Relaxed point defects in Y2TiO5 (Pnma)

Each is one defect in a periodic cell, named by the atoms that it adds and removes. Nearby atoms may have rearranged, and its site needn't be the most stable one. Unless it was free, the lattice is the bulk crystal's, which may come from another functional.

One interstitial Cl atom (ClO120Ti24Y48, charge +1), loosely relaxed in r2SCAN:
193
Lattice="-10.3399 -11.0615 0 10.3399 -11.0615 0 -10.3399 0 11.2424" pbc="T T T"
O 2.317 -17.525 0.488
O -7.782 -13.862 0.487
O 2.298 -13.831 0.486
O -8.014 -10.165 0.487
O 2.303 -10.134 0.486
O 2.332 -6.443 0.487
Y 3.736 -15.678 0.638
Y 3.722 -11.982 0.634
Y -6.571 -8.295 0.63
Y 3.742 -8.294 0.638
Y -6.498 -15.705 0.654
Y -6.495 -11.975 0.656
O -5.203 -17.542 1.191
O -5.137 -13.834 1.192
O 5.06 -13.831 1.181
O -5.211 -10.121 1.181
O 5.079 -10.131 1.189
O -5.235 -6.456 1.184
Ti -1.801 -19.35 1.335
O -2.41 -17.515 1.307
Ti -1.773 -15.669 1.337
O -2.369 -13.825 1.311
Ti -1.776 -11.978 1.338
O -2.415 -10.134 1.306
O 7.864 -10.13 1.308
Ti -1.789 -8.293 1.334
O -2.428 -6.441 1.301
Ti -1.816 -4.606 1.341
O -2.534 -2.757 1.305
Ti -1.963 -0.909 1.319
O -0.061 -19.367 1.732
O -0.039 -15.676 1.733
O -10.46 -11.993 1.699
O -0.044 -11.974 1.741
O -0.053 -8.294 1.735
O -0.073 -4.6 1.749
Y 1.193 -17.513 2.51
Y -9.085 -13.88 2.543
Y 1.194 -13.826 2.511
Y -9.114 -10.109 2.513
Y 1.196 -10.139 2.516
Y 1.194 -6.458 2.509
O -7.796 -15.692 2.588
O 2.523 -15.672 2.588
O -7.852 -11.996 2.574
O 2.52 -11.983 2.593
O -7.807 -8.293 2.58
O 2.526 -8.295 2.592
O -2.648 -19.36 3.039
O -2.627 -15.671 3.041
O -2.635 -11.979 3.04
O -2.642 -8.289 3.032
O -2.662 -4.6 3.035
O -2.689 -0.914 3.034
Y -3.96 -17.513 3.119
Y -3.949 -13.828 3.118
Y -3.966 -10.134 3.109
Y 6.328 -10.119 3.131
Y -3.978 -6.454 3.114
Y -4.021 -2.775 3.125
O -5.226 -19.349 3.919
O -5.213 -15.68 3.895
O -5.239 -11.98 3.852
O 5.105 -11.979 3.918
O -5.22 -8.292 3.904
O -5.231 -4.616 3.908
O -7.6 -17.519 4.327
Ti -6.947 -15.69 4.299
O -7.578 -13.842 4.309
O 2.741 -13.829 4.321
Ti -6.971 -11.984 4.271
Ti 3.365 -11.982 4.296
O -7.59 -10.137 4.301
O 2.739 -10.139 4.327
Ti -6.958 -8.289 4.291
Ti 3.372 -8.296 4.299
O -7.602 -6.454 4.32
Ti -6.972 -4.613 4.291
O -0.058 -17.506 4.445
O -10.38 -13.821 4.409
O -10.398 -10.156 4.409
O -0.059 -10.145 4.449
O -0.056 -6.456 4.434
O -0.053 -13.824 4.451
Y -1.407 -15.667 4.993
Y -11.749 -11.985 4.984
Y -1.41 -11.98 4.988
Y -11.744 -8.296 4.976
Y -1.404 -8.294 4.978
Y -1.404 -4.612 4.967
O -2.837 -17.511 5.134
O -2.84 -13.823 5.149
O -13.176 -10.141 5.127
O -2.851 -10.137 5.124
O -2.836 -6.449 5.121
O -2.831 -2.762 5.121
O -7.51 -19.362 6.119
O -7.494 -15.673 6.115
O -7.504 -11.987 6.092
O 2.825 -11.988 6.121
O -7.509 -8.299 6.106
O -7.51 -4.609 6.115
Y -8.939 -10.143 6.246
Y -8.941 -17.516 6.261
Y -8.935 -13.831 6.252
Y 1.405 -13.827 6.257
Y 1.4 -10.138 6.273
Y -8.94 -6.455 6.263
O -10.286 -15.665 6.791
O -10.291 -11.986 6.793
O 0.033 -11.989 6.831
O -10.287 -8.304 6.796
O 0.051 -8.293 6.806
O -10.289 -4.596 6.828
Ti -3.392 -17.525 6.946
O -2.761 -15.676 6.938
Ti -13.71 -13.83 6.946
O -13.085 -11.982 6.92
O -2.77 -11.967 6.93
Ti -13.714 -10.137 6.949
Ti -3.4 -10.118 6.938
O -13.083 -8.297 6.918
O -2.744 -8.291 6.912
Ti -3.377 -6.453 6.941
O -2.744 -4.611 6.914
Ti -3.375 -13.826 6.968
O -5.129 -17.52 7.331
O -15.454 -10.132 7.331
O -5.135 -10.129 7.342
O -5.119 -6.462 7.322
O -5.11 -2.772 7.322
O -5.106 -13.829 7.385
Y -6.368 -19.357 8.126
Y -6.378 -15.675 8.131
Y -16.66 -11.972 8.114
Y -6.395 -11.983 8.123
Y -6.387 -8.296 8.12
Y -6.33 -4.632 8.108
O -7.683 -21.212 8.206
O -7.702 -17.521 8.209
O -7.709 -13.831 8.201
O -7.718 -10.139 8.2
O -7.697 -6.447 8.203
O -7.649 -2.774 8.21
O -12.864 -13.828 8.648
O -2.531 -6.454 8.649
Y -11.54 -15.672 8.724
O -2.493 -13.814 8.665
Y -11.538 -11.986 8.732
Y -1.267 -11.922 8.691
O -12.868 -10.138 8.653
O -2.553 -10.117 8.652
Y -11.538 -8.3 8.73
Y -1.198 -8.291 8.732
O -12.886 -6.464 8.659
Y -11.584 -4.653 8.718
O -10.292 -17.516 9.506
O -10.3 -13.837 9.502
O 0.068 -10.152 9.491
O -10.306 -10.135 9.509
O -10.284 -6.444 9.505
O -10.22 -2.794 9.484
Ti -8.53 -21.205 9.9
O -7.92 -19.37 9.939
Ti -8.556 -17.517 9.907
O -7.929 -15.676 9.935
Ti -8.567 -13.832 9.903
O -18.147 -11.993 9.936
O -7.973 -11.985 9.93
Ti -8.571 -10.142 9.904
O -7.937 -8.294 9.932
Ti -8.545 -6.461 9.905
O -7.864 -4.617 9.938
Ti -8.37 -2.777 9.928
O -5.201 -11.977 10.047
O -5.143 -8.27 10.048
O -5.131 -15.686 10.06
O -15.401 -11.98 10.057
O -15.45 -8.291 10.056
O -5.081 -4.618 10.051
Y -14.063 -13.828 10.607
Y -3.843 -13.832 10.587
Y -14.081 -10.132 10.602
Y -3.844 -10.106 10.593
Y -14.114 -6.454 10.612
Y -3.746 -6.458 10.601
O -12.648 -15.677 10.755
O -12.642 -11.979 10.755
O -2.555 -11.944 10.759
O -12.662 -8.286 10.753
O -2.336 -8.307 10.753
O -12.667 -4.584 10.752
Cl -10.354 -1.891 11.185

One interstitial Be atom (BeO60Ti12Y24, charge +2), loosely relaxed in r2SCAN:
97
Lattice="10.3399 0 0 0 11.0615 0 0 0 11.2424" pbc="T T T"
Be 1.329 10.14 0.325
O 2.23 0.495 0.443
O 2.23 8.724 0.442
O 2.361 4.609 0.519
Y 3.825 2.801 0.661
Y 3.824 6.419 0.659
Y 4.083 10.14 0.999
O 5.176 1.006 1.202
O 5.107 4.611 1.181
O 5.174 8.213 1.203
O 7.977 0.915 1.272
Ti 8.59 2.776 1.301
O 7.947 4.611 1.286
Ti 8.589 6.446 1.301
O 7.976 8.306 1.272
Ti 8.59 10.141 1.268
O 0.097 10.141 1.395
O 10.335 2.761 1.704
O 10.334 6.46 1.704
Y 1.227 4.609 2.508
Y 1.201 0.978 2.6
O 2.568 2.733 2.579
O 2.568 6.488 2.578
Y 1.201 8.244 2.6
O 2.431 10.141 2.685
O 7.749 2.772 3.007
O 7.749 6.449 3.008
O 7.821 10.141 3.01
Y 6.467 0.942 3.119
Y 6.411 4.61 3.111
Y 6.466 8.278 3.119
O 5.061 10.141 3.572
O 5.15 2.761 3.892
O 5.149 6.46 3.892
Ti 3.422 2.768 4.314
O 2.786 4.611 4.321
Ti 3.421 6.453 4.315
Ti 3.39 10.14 4.294
O 2.776 0.929 4.354
O 10.314 0.899 4.45
O 10.315 4.61 4.42
O 2.774 8.29 4.354
O 10.314 8.321 4.45
Y 8.955 2.784 4.976
Y 8.954 6.436 4.977
Y 8.94 10.141 5.035
O 7.529 0.919 5.123
O 7.505 4.61 5.105
O 7.528 8.302 5.123
O 2.916 10.14 6.127
O 2.87 2.751 6.151
O 2.869 6.471 6.153
Y 1.421 0.922 6.29
Y 1.417 4.611 6.266
Y 1.42 8.299 6.291
O 0.069 2.784 6.76
O 0.068 6.436 6.76
O 0.085 10.141 6.834
O 7.573 2.779 6.886
Ti 6.899 4.609 6.919
O 7.57 6.44 6.887
O 7.554 10.141 6.907
Ti 6.989 0.927 6.959
Ti 6.988 8.293 6.959
O 5.167 4.61 7.346
O 5.243 0.956 7.377
O 5.243 8.265 7.378
Y 4.16 10.141 8.051
Y 3.969 2.762 8.174
Y 3.968 6.458 8.175
O 2.662 0.773 8.322
O 2.628 4.609 8.282
O 2.662 8.448 8.323
O 7.837 0.902 8.641
O 7.703 4.609 8.635
O 7.837 8.318 8.641
Y 9.081 2.834 8.662
Y 9.08 6.385 8.662
Y 9.315 10.141 8.824
O 10.333 1.231 9.417
O 10.333 7.989 9.414
O 0.038 4.609 9.508
Ti 1.671 0.982 9.865
Ti 1.671 8.237 9.864
O 2.424 2.736 10.045
Ti 1.764 4.608 9.953
O 2.421 6.482 10.044
O 1.103 10.141 9.977
O 5.226 2.772 10.067
O 5.226 6.448 10.067
O 5.081 10.14 10.156
Y 6.595 0.958 10.562
Y 6.586 4.61 10.604
Y 6.594 8.262 10.562
O 7.995 2.775 10.738
O 7.995 6.446 10.737
O 7.983 10.141 10.741

One interstitial Be atom (BeO60Ti12Y24), loosely relaxed in r2SCAN:
97
Lattice="10.3399 0 0 0 11.0615 0 0 0 11.2424" pbc="T T T"
Be 1.069 10.139 0.409
O 1.947 0.499 0.522
O 2.358 4.609 0.536
O 1.951 8.719 0.522
Y 3.79 2.799 0.648
Y 3.789 6.422 0.647
Y 3.882 10.142 0.664
O 5.049 0.937 1.183
O 5.091 4.611 1.175
O 5.048 8.283 1.183
O 7.892 0.913 1.294
Ti 8.557 2.769 1.335
O 7.915 4.611 1.305
Ti 8.557 6.451 1.335
O 7.889 8.307 1.294
Ti 8.539 10.14 1.308
O 0.005 10.139 1.637
O 10.283 2.761 1.777
O 10.283 6.46 1.777
Y 1.208 4.61 2.513
Y 1.205 0.957 2.648
O 2.546 2.73 2.575
O 2.547 6.491 2.574
Y 1.204 8.263 2.648
O 2.501 10.141 2.691
O 7.678 2.762 3.019
O 7.679 6.46 3.019
O 7.723 10.14 3.022
Y 6.371 0.921 3.135
Y 6.369 4.611 3.121
Y 6.371 8.3 3.135
O 5.118 2.766 3.894
O 5.117 6.455 3.895
O 5.118 10.141 3.879
Ti 3.387 2.765 4.32
O 2.741 4.611 4.287
Ti 3.386 6.456 4.32
Ti 3.38 10.14 4.342
O 2.749 0.943 4.39
O 10.283 4.611 4.399
O 2.747 8.276 4.39
O 10.259 0.921 4.464
O 10.258 8.299 4.466
Y 8.93 2.782 4.965
Y 8.929 6.439 4.966
Y 8.916 10.142 5.016
O 7.492 0.927 5.123
O 7.476 4.61 5.112
O 7.491 8.294 5.123
O 2.868 2.807 6.14
O 2.867 6.414 6.14
O 2.847 10.14 6.141
Y 1.406 4.61 6.249
Y 1.37 0.935 6.367
Y 1.369 8.284 6.367
O 0.052 2.84 6.735
O 0.051 6.381 6.736
O 0.052 10.141 6.749
O 7.613 2.777 6.904
O 7.611 6.442 6.904
O 7.572 10.141 6.924
Ti 6.989 0.93 6.97
Ti 6.94 4.61 6.953
Ti 6.986 8.291 6.97
O 5.259 0.97 7.372
O 5.214 4.611 7.384
O 5.257 8.25 7.371
Y 4.097 10.14 8.075
O 2.711 0.901 8.175
Y 3.947 2.753 8.188
Y 3.947 6.466 8.187
O 2.71 8.318 8.176
O 2.638 4.61 8.292
O 7.819 0.931 8.669
Y 9.156 2.784 8.68
O 7.782 4.61 8.651
Y 9.155 6.436 8.679
O 7.818 8.289 8.668
Y 9.281 10.141 8.782
O 0.138 1.02 8.995
O 0.137 8.198 8.996
O 0.056 4.611 9.524
Ti 1.741 0.734 9.825
Ti 1.739 8.483 9.825
O 2.822 10.14 9.86
Ti 1.783 4.61 9.961
O 2.386 2.678 10.071
O 5.248 2.788 10.088
O 5.246 6.435 10.087
O 2.382 6.539 10.072
O 5.383 10.14 10.099
Y 6.601 0.939 10.571
Y 6.614 4.611 10.59
Y 6.601 8.281 10.57
O 8.07 6.454 10.749
O 8.069 2.768 10.75
O 8.064 10.14 10.755

One interstitial Be atom (BeO60Ti12Y24, charge +1, atomic moments summing to 0.7 μB), loosely relaxed in r2SCAN:
97
Lattice="10.3399 0 0 0 11.0615 0 0 0 11.2424" pbc="T T T"
O 1.955 0.494 0.527
O 2.37 4.609 0.535
O 1.959 8.724 0.529
Be 1.184 10.138 0.547
Y 3.913 10.141 0.65
Y 3.819 2.816 0.667
Y 3.818 6.405 0.666
O 5.052 0.937 1.168
O 5.114 4.611 1.177
O 5.051 8.283 1.168
O 7.883 0.913 1.288
Ti 8.558 2.769 1.334
O 7.926 4.611 1.301
Ti 8.558 6.451 1.334
O 7.881 8.307 1.288
Ti 8.521 10.14 1.299
O 10.336 10.139 1.589
O 10.286 2.763 1.776
O 10.286 6.456 1.777
Y 1.206 4.61 2.513
O 2.549 2.734 2.57
O 2.549 6.485 2.569
Y 1.198 0.981 2.654
Y 1.197 8.238 2.655
O 2.47 10.141 2.678
O 7.696 2.759 3.023
O 7.696 6.462 3.024
O 7.727 10.14 3.021
Y 6.373 0.923 3.125
Y 6.388 4.61 3.125
Y 6.373 8.297 3.126
O 5.108 10.14 3.841
O 5.124 2.77 3.875
O 5.123 6.45 3.876
Ti 3.397 2.775 4.31
O 2.743 4.61 4.284
Ti 3.395 6.446 4.31
Ti 3.376 10.14 4.316
O 2.753 0.946 4.377
O 10.293 4.61 4.424
O 2.751 8.273 4.377
O 10.259 0.922 4.465
O 10.258 8.298 4.467
Y 8.936 2.782 4.977
Y 8.937 6.437 4.977
Y 8.917 10.141 5.005
O 7.485 0.925 5.118
O 7.49 4.609 5.117
O 7.486 8.296 5.119
O 2.873 2.811 6.13
O 2.872 6.409 6.131
O 2.845 10.14 6.127
Y 1.395 0.933 6.319
Y 1.408 4.61 6.259
Y 1.395 8.287 6.321
O 0.065 2.806 6.771
O 0.064 6.414 6.771
O 0.051 10.141 6.754
Ti 6.966 0.941 6.949
O 7.609 2.774 6.906
O 7.608 6.444 6.907
Ti 6.966 8.279 6.949
O 7.573 10.141 6.919
Ti 6.953 4.61 6.951
O 5.238 0.961 7.357
O 5.225 4.61 7.377
O 5.238 8.26 7.357
Y 4.051 10.141 8.078
O 2.689 0.936 8.167
Y 3.971 2.767 8.168
Y 3.971 6.453 8.167
O 2.689 8.285 8.167
O 2.644 4.61 8.302
O 7.81 4.609 8.647
O 7.803 0.937 8.651
Y 9.16 2.774 8.694
Y 9.16 6.445 8.694
O 7.804 8.283 8.651
Y 9.154 10.141 8.675
O 0.092 0.943 9.19
O 0.091 8.277 9.186
O 0.064 4.61 9.536
Ti 1.77 0.833 9.829
Ti 1.767 8.39 9.829
O 2.698 10.143 9.839
Ti 1.789 4.611 9.968
O 2.396 2.682 10.083
O 5.249 2.785 10.082
O 5.248 6.436 10.081
O 2.392 6.536 10.083
O 5.337 10.14 10.082
Y 6.599 0.944 10.568
Y 6.623 4.611 10.582
Y 6.599 8.276 10.568
O 8.06 2.764 10.746
O 8.061 6.457 10.746
O 8.069 10.141 10.74

One interstitial P atom (O60PTi12Y24, charge -3), loosely relaxed in r2SCAN:
97
Lattice="10.3399 0 0 0 11.0615 0 0 0 11.2424" pbc="T T T"
P 0.352 10.134 0.102
O 2.517 0.98 0.478
O 2.355 4.61 0.5
O 2.522 8.237 0.477
Y 3.775 2.777 0.625
Y 3.777 6.441 0.625
Y 3.823 10.14 0.643
O 5.18 0.942 1.198
O 5.147 4.608 1.196
O 5.18 8.278 1.198
O 7.97 0.935 1.317
Ti 8.564 2.763 1.333
O 7.923 4.611 1.301
Ti 8.562 6.457 1.332
O 7.966 8.285 1.318
Ti 8.61 10.14 1.324
O 10.304 2.776 1.702
O 10.303 6.444 1.704
Y 1.158 0.837 2.436
Y 1.158 8.383 2.437
Y 1.223 4.61 2.516
O 2.52 2.754 2.589
O 2.521 6.467 2.589
O 2.581 10.141 2.571
O 10.032 10.142 2.745
O 7.69 2.776 3.032
O 7.69 6.444 3.033
O 7.538 10.141 3.007
Y 6.37 0.917 3.131
Y 6.363 4.61 3.116
Y 6.369 8.305 3.131
O 5.095 2.769 3.899
O 5.095 6.452 3.899
O 5.094 10.141 3.971
O 2.746 0.911 4.339
Ti 3.35 2.736 4.289
O 2.739 4.611 4.323
Ti 3.35 6.486 4.29
O 2.746 8.31 4.339
Ti 3.352 10.141 4.326
O 10.274 4.61 4.386
O 0.01 1.087 4.521
O 0.009 8.134 4.523
Y 9.055 10.141 4.766
Y 8.952 2.779 4.98
Y 8.953 6.441 4.98
O 7.552 0.92 5.122
O 7.463 4.61 5.122
O 7.552 8.301 5.123
O 2.835 2.758 6.128
O 2.834 6.463 6.13
O 2.805 10.141 6.149
Y 1.415 4.61 6.237
Y 1.35 0.938 6.376
Y 1.346 8.283 6.382
O 0.01 10.144 6.744
O 0.045 2.881 6.781
O 0.044 6.337 6.78
O 7.613 2.777 6.914
O 7.612 6.443 6.914
O 7.495 10.141 6.94
Ti 6.999 0.902 6.951
Ti 6.948 4.61 6.951
Ti 6.999 8.318 6.951
O 5.255 0.972 7.329
O 5.211 4.61 7.345
O 5.255 8.248 7.328
Y 4.068 10.141 8.097
O 2.725 0.896 8.242
Y 3.944 2.757 8.158
O 2.636 4.61 8.205
Y 3.946 6.463 8.158
O 2.729 8.324 8.243
O 7.834 0.925 8.668
Y 9.148 2.782 8.69
O 7.773 4.61 8.662
Y 9.149 6.44 8.69
O 7.835 8.295 8.668
Y 9.247 10.14 8.858
O 0.185 1.055 9.029
O 0.191 8.167 9.014
O 0.036 4.611 9.536
Ti 1.779 0.809 9.941
O 2.384 2.764 9.942
Ti 1.782 4.609 9.911
O 2.383 6.453 9.942
Ti 1.779 8.408 9.941
O 2.703 10.14 9.899
O 5.301 10.142 10.036
O 5.234 2.797 10.059
O 5.235 6.423 10.06
Y 6.593 0.919 10.611
Y 6.6 4.609 10.61
Y 6.593 8.303 10.611
O 8.037 2.767 10.749
O 8.037 6.454 10.749
O 7.861 10.141 10.784

One interstitial P atom (O60PTi12Y24, charge -1), loosely relaxed in r2SCAN:
97
Lattice="10.3399 0 0 0 11.0615 0 0 0 11.2424" pbc="T T T"
O 2.322 0.925 0.513
O 2.321 4.606 0.513
O 2.539 8.296 0.561
Y 3.738 2.766 0.653
Y 3.805 6.429 0.672
Y 3.805 10.163 0.672
O 5.123 0.958 1.203
O 5.123 4.573 1.204
O 5.158 8.295 1.21
O 7.95 0.928 1.31
Ti 8.566 2.763 1.338
O 7.949 4.6 1.312
Ti 8.559 6.466 1.295
O 7.888 8.295 1.302
Ti 8.563 10.122 1.294
O 10.304 2.766 1.736
O 10.262 6.427 1.908
O 10.262 10.171 1.915
Y 1.201 0.924 2.54
Y 1.2 4.608 2.539
Y 1.229 8.297 2.529
O 2.541 2.766 2.607
O 2.539 6.441 2.612
O 2.541 10.151 2.611
O 7.705 2.764 3.04
O 7.689 6.456 3.004
O 7.69 10.134 3.002
Y 6.39 0.919 3.109
Y 6.389 4.609 3.111
Y 6.375 8.296 3.115
O 5.129 2.765 3.909
O 5.12 6.443 3.906
O 5.122 10.148 3.907
O 2.751 0.926 4.341
Ti 3.392 2.766 4.305
O 2.75 4.606 4.341
Ti 3.381 6.455 4.311
O 2.757 8.297 4.345
Ti 3.382 10.138 4.311
O 10.288 0.963 4.451
O 10.288 4.571 4.45
O 10.309 8.296 4.472
Y 8.956 10.144 4.95
Y 8.935 2.766 4.987
Y 8.956 6.448 4.953
O 7.501 0.913 5.12
O 7.501 4.618 5.121
O 7.528 8.296 5.128
O 2.842 2.766 6.127
O 2.823 6.448 6.127
O 2.823 10.145 6.127
Y 1.396 0.925 6.272
Y 1.396 4.607 6.273
Y 1.381 8.297 6.356
O 0.052 2.766 6.824
O 0.026 6.391 6.777
O 0.025 10.203 6.774
Ti 6.949 0.924 6.943
O 7.592 2.765 6.9
Ti 6.95 4.607 6.944
O 7.583 6.446 6.921
O 7.583 10.146 6.92
Ti 6.974 8.296 6.953
O 5.213 0.936 7.34
O 5.214 4.594 7.341
O 5.24 8.297 7.336
Y 3.948 2.765 8.14
Y 3.966 6.459 8.137
Y 3.965 10.133 8.138
O 2.63 0.922 8.224
O 2.63 4.609 8.224
O 2.711 8.296 8.199
O 7.785 0.95 8.648
O 7.787 4.583 8.649
Y 9.133 2.766 8.733
Y 9.108 6.423 8.747
O 7.793 8.296 8.67
Y 9.105 10.172 8.741
O 0.158 8.307 8.949
O 0.041 0.923 9.52
O 0.043 4.605 9.519
Ti 1.783 0.912 9.928
Ti 1.784 4.618 9.928
O 2.395 2.765 9.957
O 2.464 6.435 9.97
Ti 1.895 8.294 10.016
O 2.461 10.157 9.972
O 5.181 2.764 10.059
O 5.191 6.443 10.061
O 5.192 10.15 10.061
Y 6.545 0.943 10.613
Y 6.544 4.585 10.613
Y 6.546 8.297 10.607
P 10.1 8.285 10.707
O 7.998 2.765 10.756
O 7.835 6.379 10.761
O 7.844 10.211 10.757

One interstitial P atom (O60PTi12Y24, charge +1), loosely relaxed in r2SCAN:
97
Lattice="10.3399 0 0 0 11.0615 0 0 0 11.2424" pbc="T T T"
P 0.346 9.98 0.283
O 1.275 8.656 0.443
O 2.444 0.929 0.535
O 2.378 4.593 0.515
Y 3.777 2.756 0.627
Y 3.908 6.302 0.704
Y 3.893 10.225 0.689
O 4.973 8.268 1.134
O 5.158 0.92 1.182
O 7.944 0.894 1.236
O 5.176 4.576 1.188
O 7.81 8.274 1.236
Ti 8.448 10.073 1.176
Ti 8.597 2.729 1.313
O 7.965 4.589 1.293
Ti 8.55 6.422 1.321
O 10.337 2.745 1.73
O 10.263 6.441 1.826
O 10.302 10.323 1.886
Y 1.214 4.607 2.512
O 2.553 6.494 2.547
Y 1.299 0.997 2.608
O 2.6 2.796 2.611
O 2.522 10.086 2.596
Y 1.184 8.224 2.706
O 7.744 2.732 3.007
O 7.688 6.457 3.008
O 7.73 10.108 3.011
Y 6.43 0.896 3.104
Y 6.419 4.576 3.12
Y 6.376 8.296 3.109
O 5.126 6.433 3.849
O 5.116 10.123 3.843
O 5.167 2.761 3.917
O 2.81 0.926 4.339
Ti 3.436 2.776 4.322
O 2.765 4.621 4.311
Ti 3.405 6.441 4.302
Ti 3.389 10.13 4.3
O 10.312 4.598 4.425
O 2.742 8.274 4.375
O 10.331 0.933 4.467
O 10.261 8.29 4.479
Y 8.974 2.758 4.971
Y 8.93 6.423 4.964
Y 8.922 10.151 4.971
O 7.514 0.916 5.114
O 7.52 4.594 5.106
O 7.49 8.286 5.108
O 2.86 2.772 6.141
O 2.886 6.422 6.12
O 2.843 10.142 6.117
Y 1.406 0.915 6.322
Y 1.419 4.61 6.26
Y 1.381 8.291 6.307
O 0.08 2.793 6.786
O 0.061 6.409 6.76
O 0.04 10.15 6.78
Ti 6.955 0.936 6.938
O 7.619 2.761 6.886
Ti 6.959 4.58 6.934
O 7.591 6.43 6.894
Ti 6.977 8.281 6.936
O 7.569 10.14 6.912
O 5.223 4.565 7.34
O 5.221 0.95 7.365
O 5.256 8.267 7.38
Y 4.044 6.414 8.114
O 2.718 8.247 8.13
Y 4.026 10.137 8.119
Y 3.922 2.742 8.174
O 2.644 0.852 8.29
O 2.649 4.666 8.282
O 7.808 0.949 8.625
O 7.815 4.59 8.628
O 7.823 8.271 8.635
Y 9.182 2.764 8.7
Y 9.135 6.428 8.68
Y 9.1 10.153 8.7
O 0.14 8.28 9.129
O 0.068 0.948 9.335
O 0.064 4.627 9.525
Ti 1.806 8.242 9.74
Ti 1.79 4.562 9.948
Ti 1.744 0.766 9.991
O 2.331 2.734 9.965
O 2.594 10.004 9.971
O 5.208 2.786 10.06
O 5.255 6.379 10.058
O 2.466 6.555 10.129
O 5.22 10.166 10.05
Y 6.565 0.956 10.549
Y 6.521 8.262 10.521
Y 6.64 4.578 10.575
O 8.051 2.762 10.731
O 8.051 6.442 10.726
O 7.795 10.138 10.663

One interstitial P atom (O60PTi12Y24, charge +3), loosely relaxed in r2SCAN:
97
Lattice="10.3399 0 0 0 11.0615 0 0 0 11.2424" pbc="T T T"
O 2.273 0.9 0.493
O 2.275 4.629 0.493
O 2.385 8.295 0.492
Y 3.673 2.763 0.663
Y 3.785 6.424 0.708
Y 3.782 10.169 0.709
O 7.921 0.808 1.115
O 7.924 4.723 1.114
O 5.088 0.967 1.167
O 5.086 4.561 1.166
O 5.093 8.297 1.16
Ti 8.533 2.764 1.267
O 7.774 8.298 1.408
Ti 8.519 6.436 1.541
Ti 8.518 10.156 1.544
O 10.248 2.764 1.696
O 10.162 6.388 2.158
O 10.162 10.205 2.16
Y 1.173 8.297 2.534
Y 1.184 0.947 2.559
O 2.516 2.766 2.597
Y 1.182 4.583 2.558
O 2.489 6.441 2.578
O 2.489 10.15 2.579
O 7.656 2.766 2.9
Y 6.279 0.958 3.13
Y 6.28 4.574 3.128
O 7.587 6.407 3.104
O 7.586 10.186 3.105
Y 6.261 8.296 3.174
O 5.068 6.427 3.845
O 5.067 10.165 3.844
O 5.096 2.766 3.915
O 2.726 0.929 4.331
Ti 3.357 2.766 4.304
O 2.726 4.602 4.33
Ti 3.345 6.439 4.28
O 2.746 8.295 4.297
Ti 3.344 10.153 4.281
O 10.274 0.971 4.483
O 10.274 4.561 4.481
O 10.294 8.295 4.467
Y 8.966 6.436 4.93
Y 8.967 10.153 4.927
Y 8.934 2.768 4.987
O 7.455 0.981 5.117
O 7.452 4.551 5.116
O 7.508 8.296 5.103
O 2.826 2.765 6.123
O 2.864 6.453 6.115
O 2.866 10.138 6.116
Y 1.443 8.297 6.215
Y 1.402 0.935 6.274
Y 1.399 4.594 6.272
O 0.043 2.763 6.827
O 0.088 6.469 6.762
O 0.085 10.125 6.762
Ti 6.957 0.941 6.939
Ti 6.958 4.59 6.939
O 7.601 6.426 6.859
Ti 6.986 8.296 6.919
O 7.603 10.166 6.859
O 7.62 2.766 6.986
O 5.234 0.941 7.389
O 5.234 4.589 7.39
O 5.262 8.296 7.391
Y 3.929 2.764 8.094
Y 4.012 6.439 8.082
Y 4.013 10.152 8.083
O 2.655 0.9 8.214
O 2.654 4.629 8.214
O 2.673 8.295 8.196
Y 9.152 6.378 8.529
Y 9.152 10.213 8.533
O 7.887 8.296 8.586
O 7.8 0.877 8.696
Y 9.161 2.765 8.747
O 7.8 4.654 8.697
O 0.07 0.885 9.457
O 0.07 4.646 9.456
O 0.09 8.298 9.561
Ti 1.798 0.917 9.901
O 2.375 2.765 9.934
Ti 1.798 4.615 9.901
Ti 1.98 8.297 9.925
O 5.162 2.767 10.05
O 2.558 6.47 9.953
O 2.561 10.12 9.953
O 5.381 6.458 10.087
O 5.384 10.132 10.09
Y 6.446 1.026 10.533
Y 6.448 4.507 10.534
Y 6.482 8.293 10.569
O 7.941 2.765 10.721
O 8.693 6.984 10.761
O 8.69 9.61 10.761
P 9.621 8.299 11.004
